Relaxed structures from a DFT study of N on O's site next to N on O's site in La2O3 (P-3m1)

They can include metastable forms and reference structures, such as a clean host or a free molecule. Learned potentials proposed many of the starting structures, and made any amorphous part.

A periodic cell (La48N2O70, charge +2, net moment 2 μB), relaxed in r2SCAN:
120
Lattice="0 13.632 0 11.8057 -6.816 0 0 -6.816 -12.2535" pbc="T T T"
O 11.696 -11.261 -11.389
O 9.81 -7.927 -11.374
O 7.873 -4.548 -11.379
O 5.913 -1.177 -11.385
O 1.962 -1.121 -11.362
O 3.964 2.131 -11.398
O 7.869 2.254 -11.376
O 5.917 -7.976 -11.346
O 3.929 -4.525 -11.34
O 11.776 -4.536 -11.346
O 9.821 -1.161 -11.35
La 7.891 -9.11 -10.703
La 11.771 -9.007 -10.711
La 5.942 -5.666 -10.746
La 9.828 -5.673 -10.705
La 1.836 -5.395 -10.666
La 7.87 -2.29 -10.706
La 3.935 -2.249 -10.705
La 1.94 1.142 -10.701
La 5.95 1.061 -10.714
La 9.819 1.116 -10.698
La 4.115 4.288 -10.665
La 11.718 -2.314 -10.574
N 3.153 6.368 -9.78
O 1.934 -3.39 -9.258
O 9.886 -3.374 -9.255
O 1.963 3.446 -9.323
O 0.006 6.802 -9.316
O 9.796 -10.212 -9.161
O 7.853 -6.816 -9.152
O 11.785 -6.802 -9.197
O 5.917 -3.428 -9.154
O 3.963 -0.024 -9.155
O 7.862 -0.02 -9.187
O 5.898 3.355 -9.249
N 4.082 -6.754 -9.101
La 9.827 -7.951 -7.688
La 7.82 -4.558 -7.655
La 11.763 -4.576 -7.664
La 1.971 -1.108 -7.687
La 5.909 -1.124 -7.676
La 9.792 -1.143 -7.651
La 3.969 2.242 -7.654
La 7.904 2.263 -7.653
La 11.791 2.282 -7.668
La 3.956 -4.492 -7.608
La 1.91 5.624 -7.614
La 5.973 5.665 -7.592
O 0.013 -2.268 -7.056
O 1.961 1.166 -7.054
O 1.972 7.934 -7.058
O 5.883 -5.696 -6.963
O 9.805 -5.667 -7.023
O 3.924 -2.252 -7.014
O 7.867 -2.285 -7.005
O 11.759 -2.295 -7.02
O 9.855 1.114 -7.019
O 5.933 1.15 -6.998
O 3.947 4.537 -7.038
O 7.883 4.518 -6.978
O 9.842 -7.947 -5.259
O 0.006 9.087 -5.266
O 11.783 -4.557 -5.236
O 3.919 -4.532 -5.207
O 7.833 -4.541 -5.192
O 1.972 -1.11 -5.223
O 5.902 -1.126 -5.231
O 9.821 -1.143 -5.208
O 3.947 2.262 -5.238
O 7.913 2.272 -5.173
O 1.949 5.638 -5.181
O 5.915 5.662 -5.178
La 11.796 -9.09 -4.617
La 9.802 -5.69 -4.559
La 3.95 -2.261 -4.587
La 1.957 1.173 -4.605
La 3.943 4.522 -4.553
La 1.949 7.929 -4.568
La 5.884 -5.693 -4.523
La 7.851 -2.266 -4.545
La 11.766 -2.293 -4.54
La 5.932 1.145 -4.543
La 9.876 1.119 -4.544
La 7.904 4.553 -4.525
O 9.854 -3.43 -3.058
O 11.8 0.035 -3.1
O 5.881 3.382 -3.051
O 3.908 6.832 -3.065
O 7.91 6.797 -3.083
O 1.928 10.264 -3.053
O 5.82 -3.362 -3.021
O 0.016 -0.035 -3.048
O 3.912 -0.013 -3.021
O 7.855 -0.013 -3.045
O 1.959 3.303 -3.032
O 9.962 3.48 -3.013
La 1.976 -1.124 -1.802
La 7.877 -4.559 -1.555
La 11.782 -4.538 -1.564
La 9.815 -1.118 -1.563
La 7.867 2.262 -1.57
La 5.909 5.645 -1.569
La 1.962 5.695 -1.559
La 3.925 9.067 -1.569
La 5.866 -1.161 -1.521
La 3.9 2.245 -1.524
La 9.894 5.666 -1.518
La 0.012 9.153 -1.52
O 9.837 -5.703 -0.895
O 7.858 -2.284 -0.904
O 11.798 -2.243 -0.927
O 5.898 1.128 -0.897
O 9.847 1.158 -0.913
O 3.918 4.532 -0.907
O 7.892 4.531 -0.921
O 5.915 7.924 -0.94
O 1.941 7.964 -0.9
O 3.803 -2.261 -0.768
O 1.913 1.02 -0.763
O 0.192 11.476 -0.683

A periodic cell (La48N2O70, charge -2), relaxed in r2SCAN:
120
Lattice="0 13.632 0 11.8057 -6.816 0 0 -6.816 -12.2535" pbc="T T T"
O 11.79 -11.348 -11.361
O 9.842 -7.95 -11.353
O 11.797 -4.563 -11.356
O 3.948 -4.528 -11.364
O 7.875 -4.536 -11.362
O 1.965 -1.144 -11.367
O 5.904 -1.14 -11.361
O 9.82 -1.127 -11.363
O 7.875 2.27 -11.357
O 5.952 -7.921 -11.322
O 3.934 2.211 -11.322
N 1.936 5.698 -11.3
La 3.92 4.55 -10.793
La 7.877 -9.094 -10.696
La 1.971 -5.696 -10.716
La 5.896 -5.666 -10.698
La 9.831 -5.678 -10.693
La 0.007 -2.268 -10.693
La 3.93 -2.267 -10.691
La 7.868 -2.27 -10.696
La 1.956 1.127 -10.695
La 5.913 1.13 -10.696
La 9.845 1.134 -10.697
La 0.016 4.552 -10.716
O 9.85 -10.216 -9.182
O 7.898 -6.796 -9.171
O 5.894 -3.388 -9.18
O 9.774 -3.435 -9.16
O 1.975 -3.331 -9.154
O 0.004 -0.018 -9.186
O 3.933 -0.049 -9.165
O 7.86 -0.011 -9.192
O 5.98 3.357 -9.157
O 4.012 -6.715 -9.129
O 11.711 0.059 -9.129
O 1.935 3.289 -9.124
La 1.968 5.691 -7.751
La 9.847 -7.955 -7.673
La 3.945 -4.548 -7.673
La 7.9 -4.541 -7.676
La 1.978 -1.162 -7.652
La 5.887 -1.147 -7.657
La 9.834 -1.125 -7.69
La 0.03 2.269 -7.687
La 3.917 2.276 -7.705
La 7.838 2.281 -7.683
La 11.784 2.264 -7.683
La 5.9 5.701 -7.711
O 0.006 4.553 -7.062
O 3.929 4.56 -7.077
O 5.923 -5.664 -7.004
O 9.863 -5.693 -7.015
O 0 -2.273 -6.99
O 3.94 -2.277 -6.96
O 7.859 -2.266 -7.005
O 1.976 1.106 -6.989
O 5.883 1.119 -7.014
O 9.804 1.142 -7.012
O 7.873 4.556 -7.028
O 1.964 7.958 -7.047
O 3.926 2.303 -5.265
O 11.784 2.257 -5.251
O 1.962 5.686 -5.295
O 5.901 5.682 -5.265
O 9.834 -7.963 -5.226
O 3.938 -4.549 -5.208
O 7.904 -4.549 -5.242
O 1.973 -1.151 -5.178
O 5.896 -1.144 -5.192
O 9.849 -1.141 -5.25
O 0.018 2.29 -5.241
O 7.844 2.286 -5.24
La 5.924 -5.671 -4.572
La 9.87 -5.688 -4.572
La 7.874 -2.282 -4.564
La 5.872 1.14 -4.568
La 9.808 1.134 -4.578
La 7.86 4.548 -4.582
La 0.015 4.556 -4.597
La 3.924 4.571 -4.603
La 1.957 7.957 -4.582
La 0.002 -2.292 -4.543
La 3.934 -2.282 -4.504
La 1.985 1.133 -4.55
O 11.728 -6.764 -3.098
O 5.996 -3.466 -3.125
O 9.847 -3.396 -3.063
O 7.933 0.028 -3.095
O 3.967 0.12 -3.13
O 5.897 3.427 -3.068
O 9.81 3.389 -3.083
O 1.969 3.458 -3.09
O 3.927 6.74 -3.101
O 0.008 6.797 -3.075
O 7.858 6.809 -3.072
O 1.89 10.124 -3.126
La 7.862 -4.541 -1.558
La 11.794 -4.537 -1.559
La 9.839 -1.137 -1.559
La 3.945 2.282 -1.559
La 7.876 2.271 -1.561
La 1.972 5.676 -1.563
La 5.895 5.678 -1.562
La 9.83 5.687 -1.559
La 0.006 9.075 -1.557
La 1.982 -1.141 -1.462
La 5.886 -1.143 -1.538
La 3.931 9.105 -1.538
N 3.966 -2.289 -0.954
O 9.832 -5.677 -0.897
O 7.887 -2.28 -0.891
O 11.804 -2.267 -0.894
O 9.833 1.129 -0.892
O 1.968 1.198 -0.932
O 5.91 1.156 -0.899
O 7.866 4.543 -0.901
O 11.756 4.514 -0.932
O 3.936 4.553 -0.887
O 1.954 7.937 -0.89
O 5.917 7.941 -0.894
